Relaxed structures from a DFT study of the coincidence interface of Mo(110) with two sheets of graphene

They can include metastable forms and reference structures, such as a clean host or a free molecule. Learned potentials proposed many of the starting structures, and made any amorphous part.

A slab (C88Mo96), relaxed in r2SCAN+rVV10 with the first 60 atoms held:
184
Lattice="1.8149 10.2666 0 -9.9819 5.1333 0 0 0 30.1529" pbc="T T F"
C -5.473 10.73 9.581
C -4.086 11.024 9.622
C -4.894 8.398 9.73
C -5.863 9.403 9.745
C -6.438 11.729 9.746
C -3.52 8.694 9.765
C -3.122 10.023 9.785
C -3.699 12.345 9.833
C -6.036 13.057 9.803
C -4.665 13.352 9.808
C -5.284 7.086 10.007
C -2.564 7.698 10.046
C -6.088 4.4 10.069
C -4.325 6.07 10.119
C -7.204 9.109 10.114
C -7.791 11.437 10.085
C -6.99 14.052 10.1
C -4.173 2.376 10.198
C -4.732 4.732 10.192
C -8.411 5.111 10.199
C -7.046 5.419 10.164
C -2.96 6.374 10.153
C -6.639 6.76 10.173
C -1.184 7.99 10.249
C -8.188 10.099 10.234
C -1.772 10.313 10.156
C -3.769 3.719 10.344
C -2.386 4.034 10.349
C -0.193 6.996 10.329
C 1.209 7.289 10.256
C -8.987 7.452 10.345
C -7.604 7.77 10.297
C -0.783 9.33 10.282
C -1.373 11.651 10.326
C -8.371 13.761 10.284
C -1.795 1.696 10.393
C 0.403 4.657 10.355
C -1.989 5.363 10.351
C -0.593 5.658 10.421
C -9.383 6.122 10.387
C 0.618 9.624 10.365
C -0.797 0.695 10.474
C -1.396 3.029 10.462
C 0.005 3.324 10.454
Mo -7.962 4.524 12.534
Mo -5.227 4.489 12.522
Mo -3.43 7.044 12.526
Mo -6.158 7.075 12.513
Mo -7.042 9.609 12.523
Mo -7.939 12.18 12.547
Mo -2.529 12.222 12.545
Mo -1.604 1.899 12.634
Mo -2.489 4.467 12.605
Mo 0.206 4.518 12.618
Mo -8.897 7.096 12.608
Mo -0.707 7.073 12.6
Mo -4.327 9.641 12.601
Mo -1.64 9.649 12.568
Mo 1.114 9.608 12.611
Mo -5.235 12.199 12.596
C -4.249 9.928 6.495
C -6.606 10.628 6.536
C -5.23 10.937 6.482
C -4.652 8.6 6.569
C -1.898 9.23 6.648
C -7.006 9.301 6.648
C -2.875 10.238 6.578
C -7.583 11.635 6.605
C -4.827 12.266 6.567
C -7.181 12.965 6.648
C 1.028 6.194 6.72
C 0.05 7.202 6.738
C -3.674 7.595 6.674
C -2.3 7.901 6.678
C -6.026 8.295 6.658
C 0.452 8.53 6.746
C -2.475 11.564 6.694
C -3.455 12.57 6.685
C -5.806 13.271 6.652
C -4.872 3.627 6.831
C -7.222 4.327 6.793
C -5.849 4.635 6.836
C 0.629 4.87 6.839
C -5.447 5.964 6.838
C -4.074 6.272 6.814
C -1.323 6.896 6.776
C -6.424 6.972 6.808
C -8.373 8.997 6.823
C -0.527 9.538 6.757
C -8.156 13.969 6.766
C -2.924 1.601 6.872
C -3.501 3.935 6.94
C -9.571 5.027 6.889
C -8.197 5.334 6.889
C -3.098 5.266 6.914
C -1.723 5.571 6.898
C -7.795 6.664 6.907
C -8.773 7.672 6.946
C -0.128 10.862 6.879
C -0.568 0.9 6.968
C -0.165 2.229 7.02
C -2.523 2.928 6.982
C -1.146 3.237 7.027
C -0.743 4.565 6.956
Mo -6.164 3.215 14.717
Mo -3.448 3.21 14.749
Mo -7.05 5.777 14.711
Mo -4.332 5.789 14.707
Mo -2.512 8.336 14.743
Mo -7.934 8.356 14.741
Mo -5.223 8.352 14.71
Mo -8.848 10.924 14.744
Mo -6.142 10.929 14.724
Mo -3.435 10.902 14.734
Mo -7.06 13.487 14.744
Mo -0.7 3.216 14.79
Mo -9.772 5.78 14.778
Mo -1.609 5.782 14.771
Mo 0.204 8.344 14.75
Mo -0.723 10.903 14.756
Mo -1.616 1.932 16.981
Mo -7.956 4.493 16.965
Mo -5.245 4.502 16.964
Mo -2.526 4.502 16.97
Mo 0.214 4.496 16.978
Mo -8.858 7.06 16.971
Mo -6.141 7.061 16.962
Mo -3.43 7.069 16.963
Mo -0.698 7.06 16.977
Mo -7.048 9.631 16.968
Mo -4.335 9.631 16.961
Mo -1.613 9.628 16.975
Mo 1.109 9.633 16.979
Mo -7.958 12.199 16.972
Mo -5.238 12.197 16.963
Mo -2.524 12.198 16.972
Mo -6.148 3.216 19.2
Mo -3.429 3.215 19.202
Mo -0.701 3.214 19.199
Mo -9.774 5.781 19.199
Mo -7.053 5.781 19.2
Mo -4.332 5.78 19.199
Mo -1.611 5.78 19.198
Mo -7.957 8.346 19.201
Mo -5.237 8.345 19.199
Mo -2.519 8.347 19.197
Mo 0.206 8.347 19.205
Mo -8.865 10.912 19.205
Mo -6.143 10.913 19.198
Mo -3.428 10.914 19.199
Mo -0.705 10.915 19.206
Mo -7.052 13.48 19.198
Mo -1.609 1.93 21.434
Mo -7.961 4.498 21.434
Mo -5.24 4.497 21.434
Mo -2.517 4.496 21.434
Mo 0.206 4.497 21.433
Mo -8.868 7.064 21.434
Mo -6.145 7.063 21.433
Mo -3.424 7.062 21.433
Mo -0.702 7.064 21.435
Mo -7.052 9.628 21.434
Mo -4.331 9.63 21.432
Mo -1.61 9.631 21.435
Mo 1.114 9.629 21.435
Mo -7.961 12.195 21.435
Mo -5.24 12.197 21.433
Mo -2.518 12.199 21.434
Mo -6.148 3.214 23.566
Mo -3.425 3.215 23.564
Mo -0.702 3.213 23.565
Mo -9.777 5.78 23.565
Mo -7.054 5.778 23.566
Mo -4.331 5.781 23.566
Mo -1.609 5.779 23.564
Mo -7.96 8.345 23.564
Mo -5.238 8.346 23.566
Mo -2.517 8.348 23.565
Mo 0.206 8.346 23.564
Mo -8.867 10.911 23.563
Mo -6.145 10.913 23.565
Mo -3.425 10.914 23.565
Mo -0.703 10.915 23.564
Mo -7.053 13.479 23.565

A slab (C88Mo96), relaxed in r2SCAN+rVV10 with the first 60 atoms held:
184
Lattice="1.8149 10.2666 0 -9.9819 5.1333 0 0 0 30.093" pbc="T T F"
C -5.473 10.73 11.717
C -4.086 11.024 11.758
C -4.894 8.398 11.866
C -3.52 8.694 11.901
C -5.863 9.403 11.881
C -3.122 10.023 11.921
C -6.438 11.729 11.882
C -6.036 13.057 11.939
C -4.665 13.352 11.945
C -3.699 12.345 11.969
C -5.284 7.086 12.143
C -6.088 4.4 12.205
C -2.564 7.698 12.182
C -7.791 11.437 12.221
C -6.99 14.052 12.236
C -4.173 2.376 12.334
C -4.732 4.732 12.328
C -8.411 5.111 12.335
C -7.046 5.419 12.3
C -4.325 6.07 12.255
C -2.96 6.374 12.289
C -6.639 6.76 12.309
C -7.204 9.109 12.25
C -1.772 10.313 12.292
C 1.209 7.289 12.392
C -7.604 7.77 12.433
C -1.184 7.99 12.385
C -0.783 9.33 12.418
C -8.188 10.099 12.37
C -8.371 13.761 12.42
C -1.795 1.696 12.529
C -3.769 3.719 12.48
C -2.386 4.034 12.485
C 0.403 4.657 12.491
C -1.989 5.363 12.487
C -9.383 6.122 12.523
C -0.193 6.996 12.465
C -8.987 7.452 12.481
C 0.618 9.624 12.501
C -1.373 11.651 12.462
C -0.797 0.695 12.61
C -1.396 3.029 12.598
C 0.005 3.324 12.59
C -0.593 5.658 12.557
Mo -6.158 7.075 14.649
Mo -7.962 4.524 14.67
Mo -5.227 4.489 14.658
Mo -2.489 4.467 14.741
Mo -3.43 7.044 14.662
Mo -8.897 7.096 14.744
Mo -0.707 7.073 14.736
Mo -7.042 9.609 14.659
Mo -4.327 9.641 14.737
Mo -1.64 9.649 14.704
Mo 1.114 9.608 14.747
Mo -7.939 12.18 14.683
Mo -5.235 12.199 14.732
Mo -2.529 12.222 14.681
Mo -1.604 1.899 14.77
Mo 0.206 4.518 14.754
Mo -3.993 9.738 6.358
Mo -7.645 11.875 6.384
Mo -4.522 12.288 6.429
Mo -7.125 9.32 6.458
Mo -1.564 9.65 6.522
Mo -0.092 6.817 6.554
Mo -7.53 4.366 6.68
Mo -5.938 6.981 6.678
Mo -3.1 7.077 6.714
Mo -2.123 12.117 6.721
Mo 0.473 4.359 6.772
Mo 1.446 9.387 6.77
Mo -4.974 4.622 6.925
Mo -8.479 6.711 6.972
Mo -1.122 1.27 7.21
Mo -2.352 4.932 7.175
C -5.115 10.967 8.337
C -6.517 10.647 8.351
C -4.133 9.936 8.483
C -7.496 11.679 8.51
C -5.917 8.297 8.648
C -4.539 8.594 8.557
C -6.917 9.319 8.617
C -2.746 10.276 8.595
C -8.88 11.337 8.64
C -4.714 12.296 8.586
C -7.092 13.021 8.593
C -5.713 13.318 8.649
C 0.129 7.218 8.701
C -2.192 7.905 8.728
C -1.769 9.265 8.666
C -3.563 7.59 8.833
C 0.55 8.576 8.775
C -7.127 4.365 8.895
C 0.711 4.873 8.949
C -1.231 6.898 8.918
C -6.32 6.985 8.897
C -0.412 9.585 8.922
C -2.351 11.611 8.885
C -3.347 12.598 8.872
C -8.061 14.023 8.899
C -8.276 9.018 8.952
C -5.734 4.65 9.077
C -8.116 5.364 9.12
C -5.326 5.984 9.074
C -7.707 6.698 9.129
C -4.76 3.645 9.165
C -3.964 6.301 9.188
C -2.821 1.638 9.298
C -0.639 4.579 9.335
C -9.476 5.045 9.261
C -1.615 5.598 9.265
C -8.677 7.707 9.252
C -0.032 10.883 9.284
C -0.465 0.922 9.441
C -3.399 3.948 9.439
C -2.997 5.292 9.38
C -0.061 2.269 9.511
C -2.429 2.945 9.564
C -1.035 3.272 9.598
Mo -7.05 5.779 16.844
Mo -4.333 5.789 16.84
Mo -5.223 8.352 16.843
Mo -6.165 3.215 16.85
Mo -3.449 3.208 16.882
Mo -0.7 3.216 16.92
Mo -9.771 5.781 16.908
Mo -1.611 5.781 16.901
Mo -2.513 8.336 16.874
Mo 0.204 8.344 16.885
Mo -7.933 8.359 16.874
Mo -8.847 10.926 16.879
Mo -6.141 10.93 16.856
Mo -3.437 10.901 16.867
Mo -0.725 10.901 16.891
Mo -7.059 13.488 16.875
Mo -1.615 1.934 19.114
Mo -7.958 4.494 19.098
Mo -5.244 4.503 19.097
Mo -2.525 4.504 19.103
Mo 0.213 4.496 19.111
Mo -8.86 7.06 19.104
Mo -6.142 7.061 19.096
Mo -3.429 7.069 19.096
Mo -0.698 7.06 19.111
Mo -7.048 9.63 19.103
Mo -4.335 9.631 19.095
Mo -1.614 9.629 19.109
Mo 1.109 9.635 19.113
Mo -7.958 12.199 19.107
Mo -5.238 12.198 19.097
Mo -2.524 12.2 19.106
Mo -6.15 3.217 21.336
Mo -3.428 3.216 21.338
Mo -0.702 3.215 21.337
Mo -9.774 5.782 21.338
Mo -7.053 5.783 21.336
Mo -4.333 5.78 21.335
Mo -1.611 5.78 21.336
Mo -7.958 8.347 21.338
Mo -5.237 8.346 21.335
Mo -2.518 8.347 21.334
Mo 0.205 8.348 21.342
Mo -8.867 10.914 21.342
Mo -6.145 10.914 21.334
Mo -3.427 10.915 21.336
Mo -0.704 10.916 21.343
Mo -7.053 13.482 21.335
Mo -1.61 1.93 23.464
Mo -7.963 4.5 23.463
Mo -5.241 4.498 23.462
Mo -2.517 4.497 23.464
Mo 0.206 4.5 23.463
Mo -8.869 7.066 23.464
Mo -6.145 7.065 23.462
Mo -3.423 7.062 23.462
Mo -0.703 7.068 23.467
Mo -7.052 9.629 23.463
Mo -4.329 9.63 23.46
Mo -1.608 9.633 23.466
Mo 1.115 9.628 23.467
Mo -7.963 12.196 23.466
Mo -5.242 12.198 23.461
Mo -2.52 12.201 23.464
